Relaxed structures: Pt3Sn with Ag on 7 of 15 Pt sites and Sb on 2 of 5 Sn sites

The cell and atoms relaxed within their starting symmetry. The learned potential PET-MAD chose the sites of any additives.

The crystal (Ag7Pt8Sb2Sn3), relaxed in r2SCAN:
20
Lattice="5.47 -0.2412 -0.3023 -0.3294 7.2223 -0.5217 -3.0199 -2.9475 9.5606" pbc="T T T"
Ag 1.157 4.679 0.219
Pt 3.934 4.748 0.388
Sb 0.139 0.144 0.475
Sb 2.94 2.311 1.319
Pt 0.172 2.577 1.913
Ag 2.855 -0.52 2.396
Pt 0.18 -0.046 3.075
Pt 2.258 4.169 3.184
Sn -0.545 4.737 3.406
Ag -1.547 1.977 4.306
Ag 1.223 2.071 4.599
Sn 2.281 -0.801 5.199
Pt -0.369 -0.148 5.786
Pt 0.413 4.51 5.937
Ag -2.307 4.123 6.258
Pt -2.452 1.462 7.018
Sn 0.347 2.012 7.273
Ag -1.354 -0.773 8.271
Ag 1.427 -0.561 8.323
Pt -0.484 4.147 8.626
